Relaxed structures: Pnma NiSi(011) on Pmn21 Cu2HgSiS4(110)

2 cells of NiSi(011) on 1 of Cu2HgSiS4(110), with [01-1] along [001]; the film is strained by −2.8% and −3.6% in the plane and +3.2% along its normal. The learned potential PET-MAD placed the film on the substrate, for up to three pairs of terminations. DFT then relaxed up to 6 Å on each side of the interface, with the rest of the substrate held and the rest of the film rigid, and the same atoms of each slab alone.

The interface (20 Cu, 10 Hg, 40 Ni, 40 S and 50 Si atoms), relaxed in r2SCAN+rVV10:
160
Lattice="6.249 0 0 0 9.9333 0 0 0 51.84" pbc="T T F"
S 2.653 6.354 6.705
Hg 0.293 6.778 7.221
S 5.318 8.932 7.201
Cu 3.236 8.271 7.698
S 2.356 3.084 7.818
Si 3.094 4.982 8.3
S 5.25 4.908 8.397
Cu 0.268 3.074 8.498
S 2.049 9.687 8.905
Si 6.173 9.505 9.071
S 5.309 1.482 9.443
Cu 3.021 1.746 9.514
S 2.293 5.674 10.195
Cu 0.012 5.895 10.213
S 5.701 8.095 10.633
Hg 3.151 8.056 10.652
Hg 0.061 2.349 11.665
S 2.575 2.302 11.674
Cu 3.132 4.486 11.969
S 5.402 4.717 12.037
Cu 0.008 8.818 12.718
S 2.277 8.924 12.934
Si 3.1 0.942 13.243
S 5.23 0.814 13.393
S 2.106 5.47 13.76
Si 6.225 5.343 13.911
S 5.402 7.294 14.22
Cu 3.132 7.399 14.436
S 2.277 1.568 15.116
Cu 0.008 1.798 15.185
S 5.702 3.997 15.499
Hg 3.166 3.953 15.552
Hg 0.042 8.116 16.5
S 2.578 8.071 16.553
Cu 3.132 0.337 16.868
S 5.402 0.568 16.936
Cu 0.008 4.669 17.616
S 2.277 4.775 17.833
Si 3.1 6.726 18.142
S 5.23 6.598 18.292
S 2.106 1.321 18.659
Si 6.225 1.194 18.81
S 5.402 3.145 19.119
Cu 3.132 3.25 19.335
S 2.277 7.352 20.015
Cu 0.008 7.583 20.084
S 5.702 9.782 20.398
Hg 3.166 9.737 20.451
Hg 0.042 3.967 21.399
S 2.578 3.922 21.452
Cu 3.132 6.121 21.767
S 5.402 6.352 21.835
Cu 0.008 0.52 22.515
S 2.277 0.626 22.732
Si 3.1 2.577 23.041
S 5.23 2.449 23.191
S 2.106 7.106 23.558
Si 6.225 6.978 23.709
S 5.402 8.929 24.018
Cu 3.132 9.034 24.234
S 2.277 3.203 24.914
Cu 0.008 3.434 24.983
S 5.69 5.644 25.322
Hg 3.139 5.606 25.392
S 2.548 9.517 26.381
Cu 3.091 1.763 26.52
Hg 6.217 9.574 26.46
S 5.327 2.131 26.573
Cu 6.196 6.32 27.463
S 2.23 6.329 27.705
Si 3.087 8.268 28.066
S 1.959 2.865 28.151
Si 6.106 2.808 28.436
S 5.185 8.133 28.419
S 5.37 4.748 28.946
Cu 3.044 4.735 29.141
S 5.243 1.27 29.632
S 1.935 9.036 29.708
Hg 2.576 2.461 30.538
Cu 5.644 7.848 30.77
Si 5.744 5.561 31.29
Si 2.696 5.03 31.436
Si 2.683 9.758 31.638
Si 5.788 0.764 31.663
Ni 0.779 4.066 32.405
Ni 3.958 6.598 32.37
Ni 1.345 6.489 32.538
Ni 0.747 9.009 32.535
Ni 3.861 1.601 32.567
Ni 1.397 1.512 32.684
Ni 4.521 4.167 32.678
Ni 4.515 9.095 32.692
Si 5.771 2.509 33.503
Si 2.63 3.288 33.514
Si 5.77 7.373 33.506
Si 2.631 8.071 33.496
Si 1.007 5.045 34.394
Si 4.143 5.652 34.411
Si 1.061 0.011 34.509
Si 4.187 0.67 34.525
Ni 2.312 1.671 35.262
Ni 5.428 4.034 35.298
Ni 2.294 6.615 35.324
Ni 5.438 8.96 35.28
Ni 5.991 1.552 35.654
Ni 2.846 4.147 35.654
Ni 5.971 6.506 35.672
Ni 2.862 9.077 35.652
Si 4.111 2.493 36.495
Si 0.986 3.208 36.492
Si 4.11 7.433 36.504
Si 0.985 8.155 36.507
Si 2.409 0.71 37.394
Si 5.531 4.964 37.396
Si 2.409 5.677 37.394
Si 5.531 9.93 37.396
Ni 0.544 1.646 38.242
Ni 3.664 4.025 38.245
Ni 0.544 6.612 38.242
Ni 3.664 8.991 38.245
Ni 4.237 1.545 38.601
Ni 1.116 4.135 38.596
Ni 4.237 6.511 38.601
Ni 1.116 9.101 38.596
Si 2.371 2.483 39.448
Si 5.499 3.195 39.445
Si 2.371 7.45 39.448
Si 5.499 8.161 39.445
Si 0.613 0.719 40.322
Si 3.739 4.96 40.323
Si 0.613 5.686 40.322
Si 3.739 9.927 40.323
Ni 4.987 1.653 41.172
Ni 1.861 4.025 41.171
Ni 4.987 6.62 41.172
Ni 1.861 8.992 41.171
Ni 2.421 1.53 41.519
Ni 5.547 4.147 41.519
Ni 2.421 6.496 41.519
Ni 5.547 9.113 41.519
Si 0.558 2.491 42.387
Si 3.68 3.188 42.382
Si 0.558 7.458 42.387
Si 3.68 8.155 42.382
Si 5.079 0.721 43.305
Si 1.954 4.96 43.304
Si 5.079 5.687 43.305
Si 1.954 9.927 43.304
Ni 3.188 1.687 44.1
Ni 0.064 3.993 44.102
Ni 3.188 6.654 44.1
Ni 0.064 8.96 44.102
Ni 0.683 1.546 44.423
Ni 3.808 4.132 44.417
Ni 0.683 6.512 44.423
Ni 3.808 9.098 44.417
Si 5.024 2.403 45.186
Si 1.9 3.277 45.186
Si 5.024 7.37 45.186
Si 1.9 8.244 45.186

The slab of Pmn21 Cu2HgSiS4(110) alone (20 Cu, 10 Hg, 40 S and 10 Si atoms), relaxed in r2SCAN+rVV10:
80
Lattice="6.249 0 0 0 9.9333 0 0 0 38.4" pbc="T T F"
S 2.653 6.354 7.431
Hg 0.293 6.778 7.946
S 5.318 8.932 7.926
Cu 3.236 8.271 8.423
S 2.356 3.084 8.543
Si 3.094 4.982 9.025
S 5.25 4.908 9.122
Cu 0.268 3.074 9.223
S 2.049 9.687 9.63
Si 6.173 9.505 9.796
S 5.309 1.482 10.168
Cu 3.021 1.746 10.239
S 2.293 5.674 10.92
Cu 0.012 5.895 10.938
Hg 3.151 8.056 11.377
S 5.701 8.095 11.358
Hg 0.061 2.349 12.39
S 2.575 2.302 12.399
Cu 3.132 4.486 12.694
S 5.402 4.717 12.762
Cu 0.008 8.818 13.443
S 2.277 8.924 13.659
Si 3.1 0.942 13.968
S 5.23 0.814 14.119
S 2.106 5.47 14.485
Si 6.225 5.343 14.636
S 5.402 7.294 14.945
Cu 3.132 7.399 15.161
S 2.277 1.568 15.842
Cu 0.008 1.798 15.91
S 5.702 3.997 16.224
Hg 3.166 3.953 16.277
Hg 0.042 8.116 17.226
S 2.578 8.071 17.279
Cu 3.132 0.337 17.593
S 5.402 0.568 17.661
Cu 0.008 4.669 18.342
S 2.277 4.775 18.558
Si 3.1 6.726 18.867
S 5.23 6.598 19.017
S 2.106 1.321 19.384
Si 6.225 1.194 19.535
S 5.402 3.145 19.844
Cu 3.132 3.25 20.06
S 2.277 7.352 20.741
Cu 0.008 7.583 20.809
S 5.702 9.782 21.123
Hg 3.166 9.737 21.176
Hg 0.042 3.967 22.125
S 2.578 3.922 22.177
Cu 3.132 6.121 22.492
S 5.402 6.352 22.56
Cu 0.008 0.52 23.241
S 2.277 0.626 23.457
Si 3.1 2.577 23.766
S 5.23 2.449 23.916
S 2.106 7.106 24.283
Si 6.225 6.978 24.434
S 5.402 8.929 24.743
Cu 3.132 9.034 24.959
S 2.277 3.203 25.639
Cu 0.008 3.434 25.708
Hg 3.186 5.571 26.013
S 5.697 5.623 26.011
Hg 0.017 9.773 27.023
S 2.568 9.757 27.047
Cu 3.138 2.03 27.463
S 5.416 2.234 27.474
Cu 6.169 6.217 28.162
S 2.196 6.435 28.245
Si 3.04 8.356 28.613
S 5.173 8.178 28.79
Cu 3.385 4.827 29.181
S 2.119 2.997 29.279
Si 6.206 2.928 29.366
S 5.483 4.836 29.828
Cu 0.113 9.584 30.005
Hg 3.416 1.143 30.453
S 2.196 8.929 30.489
S 5.764 1.573 30.98

The strained slab of Pnma NiSi(011) alone (40 Ni and 40 Si atoms), relaxed in r2SCAN+rVV10:
80
Lattice="6.249 0 0 0 9.9333 0 0 0 26.88" pbc="T T F"
Si 5.752 0.792 6.621
Si 2.627 4.869 6.621
Si 5.752 5.758 6.621
Si 2.627 9.836 6.621
Ni 3.842 1.623 7.45
Ni 0.717 4.038 7.45
Ni 3.842 6.59 7.45
Ni 0.717 9.004 7.45
Ni 1.346 1.51 7.725
Ni 4.47 4.151 7.725
Ni 1.346 6.476 7.725
Ni 4.47 9.118 7.725
Si 5.708 2.464 8.527
Si 2.583 3.197 8.527
Si 5.708 7.43 8.527
Si 2.583 8.164 8.527
Si 0.939 0.015 9.463
Si 4.064 0.679 9.463
Si 0.939 4.982 9.463
Si 4.064 5.645 9.463
Ni 2.203 1.648 10.325
Ni 5.327 4.013 10.326
Ni 2.203 6.615 10.325
Ni 5.327 8.979 10.326
Ni 5.881 1.538 10.678
Ni 2.757 4.123 10.677
Ni 5.881 6.505 10.678
Ni 2.757 9.089 10.677
Si 4.004 2.466 11.516
Si 0.88 3.195 11.515
Si 4.004 7.432 11.516
Si 0.88 8.162 11.515
Si 2.289 0.704 12.414
Si 5.411 4.957 12.416
Si 2.289 5.671 12.414
Si 5.411 9.924 12.416
Ni 0.424 1.639 13.262
Ni 3.545 4.018 13.265
Ni 0.424 6.606 13.262
Ni 3.545 8.985 13.265
Ni 4.117 1.538 13.621
Ni 0.996 4.129 13.617
Ni 4.117 6.505 13.621
Ni 0.996 9.095 13.617
Si 2.252 2.477 14.468
Si 5.38 3.188 14.465
Si 2.252 7.444 14.468
Si 5.38 8.155 14.465
Si 0.493 0.713 15.342
Si 3.619 4.954 15.343
Si 0.493 5.679 15.342
Si 3.619 9.92 15.343
Ni 4.867 1.647 16.193
Ni 1.741 4.019 16.191
Ni 4.867 6.614 16.193
Ni 1.741 8.986 16.191
Ni 2.301 1.523 16.54
Ni 5.428 4.14 16.539
Ni 2.301 6.49 16.54
Ni 5.428 9.107 16.539
Si 0.438 2.485 17.407
Si 3.56 3.182 17.402
Si 0.438 7.451 17.407
Si 3.56 8.148 17.402
Si 4.959 0.715 18.325
Si 1.834 4.954 18.324
Si 4.959 5.681 18.325
Si 1.834 9.921 18.324
Ni 3.068 1.681 19.12
Ni 6.193 3.987 19.122
Ni 3.068 6.648 19.12
Ni 6.193 8.954 19.122
Ni 0.563 1.539 19.443
Ni 3.688 4.126 19.437
Ni 0.563 6.506 19.443
Ni 3.688 9.092 19.437
Si 4.904 2.397 20.206
Si 1.78 3.271 20.206
Si 4.904 7.364 20.206
Si 1.78 8.237 20.206
